Relaxed surfaces of Co2Si (Pnma)

Miller indices refer to the conventional cell with roughly a = 4.9 Å, b = 3.7 Å, c = 7.1 Å. A slab's termination, or an adsorbate's site, needn't be the most stable one. Unless it was free, the lattice is the bulk crystal's, which may come from another functional.

A (013) slab (40 Co and 20 Si atoms, net moment 27.7 μB), relaxed in RPBE:
60
Lattice="4.9321 0 0 0 13.2711 0 0 0 22.3968" pbc="T T F"
Si 0.966 1.911 7.054
Co 1.513 4.182 7.1
Si 1.501 8.547 7.054
Co 0.953 10.818 7.1
Co 0.188 6.384 7.166
Co 2.279 13.019 7.166
Co 3.346 2.127 7.296
Si 3.85 4.42 7.28
Co 4.052 8.762 7.296
Si 3.549 11.056 7.28
Co 2.671 6.563 7.397
Co 4.728 13.198 7.397
Co 0.164 3.198 8.999
Co 2.302 9.834 8.999
Co 1.634 1.037 9.106
Si 1.496 5.436 9.074
Co 0.832 7.672 9.106
Si 0.97 12.072 9.074
Si 3.956 1.195 9.315
Co 4.087 5.602 9.337
Si 3.442 7.831 9.315
Co 3.311 12.237 9.337
Co 2.644 3.425 9.358
Co 4.754 10.06 9.358
Co 0.177 0.032 10.999
Co 2.289 6.668 10.999
Si 1.473 2.302 11.068
Co 0.853 4.509 11.077
Si 0.993 8.938 11.068
Co 1.613 11.145 11.077
Co 4.079 2.433 11.319
Si 3.459 4.64 11.328
Co 3.319 9.069 11.319
Si 3.939 11.275 11.328
Co 2.643 0.274 11.398
Co 4.755 6.91 11.398
Co 2.288 3.518 13.039
Co 0.178 10.153 13.039
Co 0.845 1.341 13.06
Si 0.976 5.747 13.081
Co 1.621 7.976 13.06
Si 1.49 12.382 13.081
Si 3.436 1.506 13.323
Co 3.298 5.906 13.291
Si 3.962 8.142 13.323
Co 4.1 12.541 13.291
Co 4.768 3.744 13.398
Co 2.63 10.379 13.398
Co 2.262 0.379 15
Co 0.205 7.015 15
Si 1.083 2.522 15.117
Co 1.586 4.815 15.1
Si 1.384 9.157 15.117
Co 0.88 11.451 15.1
Co 4.745 0.558 15.231
Co 2.654 7.194 15.231
Co 3.419 2.76 15.296
Si 3.967 5.031 15.343
Co 3.98 9.396 15.296
Si 3.432 11.666 15.343

A (013) slab with N added as an adsorbate (80 Co, 1 N and 40 Si atoms, net moment 52.8 μB), relaxed in RPBE with the first 60 atoms held:
121
Lattice="9.8643 0 0 0 13.2711 0 0 0 22.3968" pbc="T T F"
Si 0.966 1.911 5.804
Si 5.898 1.911 5.804
Si 1.501 8.547 5.804
Si 6.433 8.547 5.804
Co 1.513 4.182 5.85
Co 6.446 4.182 5.85
Co 0.188 6.384 5.916
Co 5.12 6.384 5.916
Co 0.953 10.818 5.85
Co 5.885 10.818 5.85
Co 2.279 13.019 5.916
Co 7.211 13.019 5.916
Co 3.346 2.127 6.046
Co 8.278 2.127 6.046
Si 3.85 4.42 6.03
Si 8.782 4.42 6.03
Co 4.052 8.762 6.046
Co 8.984 8.762 6.046
Si 3.549 11.056 6.03
Si 8.481 11.056 6.03
Co 2.671 6.563 6.147
Co 7.603 6.563 6.147
Co 4.728 13.198 6.147
Co 9.66 13.198 6.147
Co 0.164 3.198 7.749
Co 5.096 3.198 7.749
Co 2.302 9.834 7.749
Co 7.234 9.834 7.749
Si 1.496 5.436 7.824
Si 6.428 5.436 7.824
Si 0.97 12.072 7.824
Si 5.902 12.072 7.824
Co 1.634 1.037 7.856
Co 6.566 1.037 7.856
Co 0.832 7.672 7.856
Co 5.764 7.672 7.856
Si 3.956 1.195 8.065
Si 8.889 1.195 8.065
Co 2.644 3.425 8.108
Co 7.576 3.425 8.108
Co 4.087 5.602 8.087
Co 9.019 5.602 8.087
Si 3.442 7.831 8.065
Si 8.374 7.831 8.065
Co 4.754 10.06 8.108
Co 9.686 10.06 8.108
Co 3.311 12.237 8.087
Co 8.243 12.237 8.087
Co 0.177 0.032 9.749
Co 5.109 0.032 9.749
Co 2.289 6.668 9.749
Co 7.221 6.668 9.749
Si 1.473 2.302 9.818
Si 6.405 2.302 9.818
Co 0.853 4.509 9.827
Co 5.785 4.509 9.827
Si 0.993 8.938 9.818
Si 5.925 8.938 9.818
Co 1.613 11.145 9.827
Co 6.545 11.145 9.827
Co 2.644 0.277 10.146
Co 7.577 0.28 10.149
Co 4.077 2.44 10.064
Co 9.019 2.431 10.073
Si 3.458 4.644 10.083
Si 8.391 4.645 10.073
Co 4.755 6.909 10.144
Co 9.686 6.914 10.147
Co 3.326 9.072 10.061
Co 8.251 9.074 10.072
Si 3.934 11.292 10.099
Si 8.869 11.282 10.081
Co 0.892 1.322 11.845
Co 5.771 1.346 11.803
Co 2.278 3.52 11.778
Co 7.222 3.524 11.779
Si 5.896 5.74 11.831
Si 0.984 5.76 11.824
Co 1.626 7.983 11.808
Co 6.544 7.978 11.815
Co 0.176 10.157 11.785
Co 5.112 10.158 11.796
Si 1.499 12.37 11.821
Si 6.41 12.389 11.822
Co 3.308 5.904 12.047
Co 8.221 5.916 12.038
Co 9.036 12.551 12.042
Si 3.43 1.503 12.064
Si 8.387 1.516 12.083
Co 9.688 3.776 12.113
Si 3.968 8.138 12.067
Si 8.889 8.149 12.075
Co 2.627 10.365 12.121
Co 4.102 12.564 12.057
Co 4.753 3.725 12.196
Co 7.56 10.39 12.156
Co 7.202 0.364 13.726
Co 0.213 7.024 13.746
Si 6.114 2.53 13.8
Si 0.929 2.598 13.845
Co 1.594 4.842 13.845
Co 6.532 4.83 13.845
Co 5.145 7.012 13.757
Co 5.776 11.49 13.848
Co 2.288 0.433 13.933
Si 1.399 9.169 13.867
Si 6.323 9.181 13.873
Co 0.901 11.479 13.851
Co 9.666 0.548 13.999
Co 8.377 2.789 14.047
Co 2.66 7.197 13.982
Co 7.594 7.216 13.981
Co 3.985 9.364 14.049
Co 8.935 9.408 14.047
Si 3.375 11.592 14.015
Co 4.742 0.662 14.071
Co 3.256 2.753 14.102
Si 3.978 5.018 14.105
Si 8.908 5.049 14.089
Si 8.364 11.659 14.086
N 3.422 1.269 15.047

A (013) slab with N added as an adsorbate (80 Co, 1 N and 40 Si atoms, net moment 52.3 μB), relaxed in RPBE with the first 60 atoms held:
121
Lattice="9.8643 0 0 0 13.2711 0 0 0 22.3968" pbc="T T F"
Si 0.966 1.911 5.804
Si 5.898 1.911 5.804
Si 1.501 8.547 5.804
Si 6.433 8.547 5.804
Co 1.513 4.182 5.85
Co 6.446 4.182 5.85
Co 0.188 6.384 5.916
Co 5.12 6.384 5.916
Co 0.953 10.818 5.85
Co 5.885 10.818 5.85
Co 2.279 13.019 5.916
Co 7.211 13.019 5.916
Co 3.346 2.127 6.046
Co 8.278 2.127 6.046
Si 3.85 4.42 6.03
Si 8.782 4.42 6.03
Co 4.052 8.762 6.046
Co 8.984 8.762 6.046
Si 3.549 11.056 6.03
Si 8.481 11.056 6.03
Co 2.671 6.563 6.147
Co 7.603 6.563 6.147
Co 4.728 13.198 6.147
Co 9.66 13.198 6.147
Co 0.164 3.198 7.749
Co 5.096 3.198 7.749
Co 2.302 9.834 7.749
Co 7.234 9.834 7.749
Si 1.496 5.436 7.824
Si 6.428 5.436 7.824
Si 0.97 12.072 7.824
Si 5.902 12.072 7.824
Co 1.634 1.037 7.856
Co 6.566 1.037 7.856
Co 0.832 7.672 7.856
Co 5.764 7.672 7.856
Si 3.956 1.195 8.065
Si 8.889 1.195 8.065
Co 2.644 3.425 8.108
Co 7.576 3.425 8.108
Co 4.087 5.602 8.087
Co 9.019 5.602 8.087
Si 3.442 7.831 8.065
Si 8.374 7.831 8.065
Co 4.754 10.06 8.108
Co 9.686 10.06 8.108
Co 3.311 12.237 8.087
Co 8.243 12.237 8.087
Co 0.177 0.032 9.749
Co 5.109 0.032 9.749
Co 2.289 6.668 9.749
Co 7.221 6.668 9.749
Si 1.473 2.302 9.818
Si 6.405 2.302 9.818
Co 0.853 4.509 9.827
Co 5.785 4.509 9.827
Si 0.993 8.938 9.818
Si 5.925 8.938 9.818
Co 1.613 11.145 9.827
Co 6.545 11.145 9.827
Co 7.575 0.281 10.136
Co 4.077 2.433 10.071
Co 9.021 2.434 10.068
Si 3.458 4.64 10.079
Si 8.388 4.64 10.074
Co 4.753 6.91 10.147
Co 9.687 6.911 10.144
Co 3.317 9.076 10.081
Co 8.255 9.069 10.06
Si 3.936 11.28 10.082
Si 8.869 11.287 10.092
Co 2.64 0.273 10.153
Co 0.866 1.334 11.836
Co 5.782 1.342 11.804
Co 2.283 3.524 11.789
Co 7.22 3.517 11.786
Si 5.905 5.74 11.829
Si 0.98 5.756 11.825
Co 1.623 7.982 11.818
Co 6.548 7.972 11.807
Co 0.176 10.141 11.771
Co 5.1 10.153 11.79
Si 1.447 12.359 11.827
Si 6.428 12.384 11.828
Co 3.301 5.902 12.044
Co 8.23 5.906 12.037
Co 4.101 12.56 12.033
Co 9.002 12.569 12.03
Si 3.431 1.509 12.084
Si 8.38 1.515 12.07
Co 9.694 3.76 12.132
Si 3.965 8.136 12.077
Si 8.895 8.137 12.067
Co 7.559 10.354 12.107
Co 4.764 3.732 12.156
Co 2.616 10.39 12.195
Co 7.218 0.401 13.745
Co 5.136 6.984 13.748
Co 2.258 0.22 13.842
Si 1.015 2.578 13.85
Co 1.591 4.838 13.847
Co 6.532 4.811 13.842
Co 0.206 7.017 13.753
Co 5.89 11.425 13.848
Si 5.997 2.532 13.869
Si 6.326 9.131 13.87
Si 1.387 9.172 13.892
Co 0.774 11.488 13.938
Co 4.765 0.566 13.969
Co 3.347 2.726 14.045
Co 8.337 2.755 14.045
Co 2.653 7.193 13.982
Co 7.59 7.179 13.979
Co 8.903 9.38 14.042
Si 8.273 11.618 14.019
Co 9.706 0.581 14.105
Si 3.967 4.993 14.088
Si 8.91 5.023 14.091
Co 4.001 9.358 14.061
Si 3.607 11.611 14.059
N 1.015 12.907 14.994

A (013) slab with O added as an adsorbate (80 Co, 1 O and 40 Si atoms, net moment 56.3 μB), relaxed in RPBE with the first 60 atoms held:
121
Lattice="9.8643 0 0 0 13.2711 0 0 0 22.3968" pbc="T T F"
Si 0.966 1.911 5.804
Si 5.898 1.911 5.804
Si 1.501 8.547 5.804
Si 6.433 8.547 5.804
Co 1.513 4.182 5.85
Co 6.446 4.182 5.85
Co 0.188 6.384 5.916
Co 5.12 6.384 5.916
Co 0.953 10.818 5.85
Co 5.885 10.818 5.85
Co 2.279 13.019 5.916
Co 7.211 13.019 5.916
Co 3.346 2.127 6.046
Co 8.278 2.127 6.046
Si 3.85 4.42 6.03
Si 8.782 4.42 6.03
Co 4.052 8.762 6.046
Co 8.984 8.762 6.046
Si 3.549 11.056 6.03
Si 8.481 11.056 6.03
Co 2.671 6.563 6.147
Co 7.603 6.563 6.147
Co 4.728 13.198 6.147
Co 9.66 13.198 6.147
Co 0.164 3.198 7.749
Co 5.096 3.198 7.749
Co 2.302 9.834 7.749
Co 7.234 9.834 7.749
Si 1.496 5.436 7.824
Si 6.428 5.436 7.824
Si 0.97 12.072 7.824
Si 5.902 12.072 7.824
Co 1.634 1.037 7.856
Co 6.566 1.037 7.856
Co 0.832 7.672 7.856
Co 5.764 7.672 7.856
Si 3.956 1.195 8.065
Si 8.889 1.195 8.065
Co 2.644 3.425 8.108
Co 7.576 3.425 8.108
Co 4.087 5.602 8.087
Co 9.019 5.602 8.087
Si 3.442 7.831 8.065
Si 8.374 7.831 8.065
Co 4.754 10.06 8.108
Co 9.686 10.06 8.108
Co 3.311 12.237 8.087
Co 8.243 12.237 8.087
Co 0.177 0.032 9.749
Co 5.109 0.032 9.749
Co 2.289 6.668 9.749
Co 7.221 6.668 9.749
Si 1.473 2.302 9.818
Si 6.405 2.302 9.818
Co 0.853 4.509 9.827
Co 5.785 4.509 9.827
Si 0.993 8.938 9.818
Si 5.925 8.938 9.818
Co 1.613 11.145 9.827
Co 6.545 11.145 9.827
Co 4.078 2.434 10.064
Co 9.015 2.434 10.076
Si 3.457 4.642 10.071
Si 8.39 4.635 10.082
Co 4.756 6.915 10.139
Co 9.686 6.91 10.141
Co 3.318 9.071 10.066
Co 8.254 9.07 10.063
Si 3.937 11.277 10.075
Si 8.866 11.286 10.091
Co 2.638 0.28 10.15
Co 7.579 0.28 10.151
Co 5.775 1.336 11.804
Co 2.3 3.53 11.775
Co 7.224 3.509 11.8
Si 0.981 5.746 11.813
Si 5.911 5.754 11.824
Co 1.622 7.977 11.81
Co 6.556 7.978 11.807
Co 5.108 10.15 11.78
Co 0.177 10.152 11.786
Si 1.473 12.389 11.819
Si 6.415 12.372 11.82
Co 0.843 1.371 11.866
Co 3.315 5.916 12.031
Co 8.234 5.904 12.034
Co 4.098 12.535 12.037
Si 3.437 1.506 12.069
Si 8.381 1.513 12.097
Co 4.773 3.753 12.121
Si 3.965 8.146 12.068
Si 8.897 8.138 12.067
Co 2.628 10.384 12.146
Co 7.559 10.367 12.137
Co 9.031 12.551 12.053
Co 9.711 3.726 12.205
Co 7.14 0.349 13.725
Co 2.255 0.361 13.722
Co 0.217 7.012 13.741
Co 5.148 7.024 13.745
Co 6.509 4.811 13.841
Co 1.641 4.856 13.813
Co 0.867 11.444 13.843
Co 5.797 11.434 13.843
Si 5.931 2.517 13.862
Si 1.152 2.566 13.94
Si 1.39 9.152 13.873
Si 6.324 9.153 13.871
Co 4.715 0.534 13.987
Co 3.451 2.77 14.039
Co 2.672 7.202 13.972
Co 7.592 7.181 13.979
Co 3.982 9.39 14.044
Co 8.914 9.373 14.046
Co 9.612 0.463 14.108
Co 8.226 2.783 14.109
Si 3.993 5.041 14.085
Si 8.911 5.033 14.076
Si 3.425 11.65 14.092
Si 8.32 11.618 14.063
O 9.798 2.134 15.074
